Relaxed surfaces of GaAlS3 (Cc)

Miller indices refer to the conventional cell with roughly a = 11.1 Å, b = 6.4 Å, c = 7.0 Å, beta = 121.5°. A slab's termination, or an adsorbate's site, needn't be the most stable one. Unless it was free, the lattice is the bulk crystal's, which may come from another functional.

A (010) slab (8 Al, 8 Ga and 24 S atoms), relaxed in r2SCAN+rVV10:
40
Lattice="7.0322 0 0 1.2537 9.5242 0 0 0 27.8825" pbc="T T F"
S 2.036 8.176 7.015
S 1.272 4.805 8.053
Ga 1.614 0.208 8.232
S 3.263 1.595 8.158
Al 2.498 6.536 8.415
S 4.201 6.75 9.766
S 5.826 3.474 10.18
Ga 0.751 4.719 10.205
Al 2.824 1.7 10.338
S 0.915 0.44 10.422
Ga 4.272 4.963 11.09
S 7.58 6.71 11.196
S 4.38 0.342 11.315
Al 6.252 1.623 11.419
S 2.423 3.629 11.443
S 4.954 5.248 13.317
Al 6.944 6.387 13.268
S 6.949 2.066 13.435
S 3.134 8.293 13.388
Ga 3.784 0.101 13.534
Ga 0.268 0.101 14.349
S 3.433 2.066 14.448
S 6.65 8.293 14.495
S 1.438 5.248 14.566
Al 3.428 6.387 14.614
S 5.939 3.629 16.439
Al 2.736 1.623 16.463
S 0.864 0.342 16.568
S 4.064 6.71 16.687
Ga 0.756 4.963 16.793
S 4.431 0.44 17.46
Al 6.34 1.7 17.544
S 2.31 3.474 17.702
Ga 4.267 4.719 17.678
S 7.718 6.75 18.116
Al 6.014 6.536 19.468
Ga 5.13 0.208 19.65
S 6.779 1.595 19.724
S 4.789 4.805 19.829
S 5.552 8.176 20.867

A (010) slab (8 Al, 8 Ga and 24 S atoms), relaxed in r2SCAN+rVV10:
40
Lattice="7.0322 0 0 1.2537 9.5242 0 0 0 24.7489" pbc="T T F"
S 4.547 5.193 6.768
S 6.485 1.827 6.912
S 2.963 8.239 6.886
Ga 4.561 1.046 7.509
Al 2.941 6.267 7.863
Ga 1.502 9.491 7.894
S 2.793 2.137 8.079
Al 5.814 6.311 8.138
S 0.879 5.217 8.151
S 6.424 8.503 8.181
S 4.138 6.579 9.881
Al 2.546 1.529 10.189
S 5.812 3.379 10.234
S 0.681 0.257 10.251
Ga 0.699 4.707 10.366
Ga 4.218 4.736 11.164
S 4.147 0.332 11.341
S 7.471 6.667 11.343
Al 6.153 1.443 11.388
S 2.306 3.461 11.414
S 2.933 8.224 13.335
S 6.844 1.905 13.406
S 4.774 5.094 13.408
Al 6.78 6.205 13.361
Ga 4.845 9.498 13.585
Ga 1.326 9.47 14.383
S 1.308 5.019 14.498
S 6.439 8.141 14.515
Al 3.173 6.291 14.56
S 3.512 1.816 14.868
S 0.252 0.454 16.598
Al 5.187 1.549 16.611
S 5.798 3.74 16.568
S 3.419 6.899 16.67
Al 2.314 1.505 16.886
Ga 0.875 4.729 16.855
Ga 5.188 5.808 17.24
S 7.112 6.589 17.836
S 2.337 3.477 17.863
S 3.92 0.431 17.981

A (110) slab (6 Al, 6 Ga and 18 S atoms), relaxed in r2SCAN+rVV10 with the first 12 atoms held:
30
Lattice="6.423 0 0 3.1632 6.2806 0 0 0 29.0502" pbc="T T F"
S 3.433 1.888 11.46
S 7.671 4.675 12.28
Al 4.446 0.6 12.9
S 6.624 1.265 13.172
Al 6.631 3.436 13.908
S 4.475 4.194 14.007
Ga 1.268 0.073 14.864
S 3.465 0.766 14.961
Ga 3.274 2.999 15.572
S 7.633 3.709 15.826
S 0.195 0.283 16.77
S 4.433 3.071 17.591
S 4.209 6.12 6.804
S 3.276 2.546 7.912
Al 3.384 4.807 8.359
Al 1.596 1.072 8.527
S 7.717 5.716 8.681
S 6.525 2.56 9.355
Ga 4.549 1.573 9.598
S 4.501 5.615 10.2
Ga 6.56 4.649 10.314
Al 4.367 5.301 18.318
S 6.554 5.861 18.569
S 7.651 2.655 18.898
Al 3.289 1.77 19.174
Ga 7.826 4.596 20.236
S 3.391 5.742 20.318
Ga 6.352 1.981 20.735
S 4.171 2.074 21.126
S 7.169 3.6 22.096

A (201) slab (8 Al, 8 Ga and 24 S atoms), relaxed in r2SCAN+rVV10 with the first 16 atoms held:
40
Lattice="6.3968 0 0 -3.1984 11.0051 0 0 0 26.7003" pbc="T T F"
S 3.736 3.548 11.022
Al 2.592 1.603 11.436
S -0.574 8.335 11.534
Ga 0.427 6.316 12.026
S 0.569 2.043 12.123
S 2.661 6.717 12.543
Al 3.805 4.772 12.958
S 3.773 0.5 13.056
Ga -0.427 9.486 13.547
S -0.569 5.213 13.644
S -2.661 9.887 14.065
Al 2.592 7.942 14.479
S 2.624 3.67 14.577
Ga 3.625 1.651 15.069
S 0.569 8.383 15.166
S -0.537 2.052 15.586
S -2.719 9.8 6.971
S 0.467 8.269 8.023
S -0.469 2.175 8.381
Ga 2.868 8.317 8.379
S 3.623 6.241 8.622
Ga 0.417 0.188 8.711
Al -0.691 6.616 8.95
S 2.682 0.471 9.476
Al 0.524 9.552 9.914
S 0.561 5.161 10.036
S 2.716 9.695 10.331
Ga -0.458 3.009 10.426
Al 0.597 0.002 16.122
S 3.773 6.876 16.102
Ga 2.802 4.888 16.565
S 2.617 0.622 16.716
S 0.578 5.277 17.108
Al -0.805 3.557 17.155
S 2.577 10.089 17.674
Ga 3.628 8.19 18.162
S 3.786 3.809 18.256
Al 0.659 6.98 18.673
S -0.722 8.554 18.972
S 2.553 6.899 19.657

A (10-1) slab (6 Al, 6 Ga and 18 S atoms), relaxed in r2SCAN+rVV10 with the first 10 atoms held:
30
Lattice="6.3968 0 0 0 9.6064 0 0 0 23.1749" pbc="T T F"
S 5.86 4.783 10.456
S 3.736 9.586 10.456
Ga 3.625 4.416 10.998
Ga 5.97 9.22 10.998
S 0.569 1.495 11.543
S 2.63 6.298 11.543
Al 2.592 0.979 12.175
Al 0.607 5.782 12.175
S 3.773 2.862 12.719
S 5.822 7.665 12.719
S 2.607 0.524 6.88
S 0.592 5.327 6.88
S 5.722 1.967 7.819
S 3.873 6.77 7.819
Ga 0.7 0.317 7.877
Ga 2.498 5.12 7.877
Al 3.756 1.343 8.58
Al 5.84 6.146 8.58
S 2.662 3.306 9.254
S 0.537 8.11 9.254
S 0.484 4.283 13.889
S 2.714 9.086 13.889
Ga 2.748 3.893 14.597
Ga 0.45 8.696 14.597
Al 3.805 0.947 15.198
S 5.949 1.01 15.248
S 3.647 5.813 15.248
Al 5.79 5.75 15.198
S 2.671 2.425 16.276
S 0.527 7.228 16.276
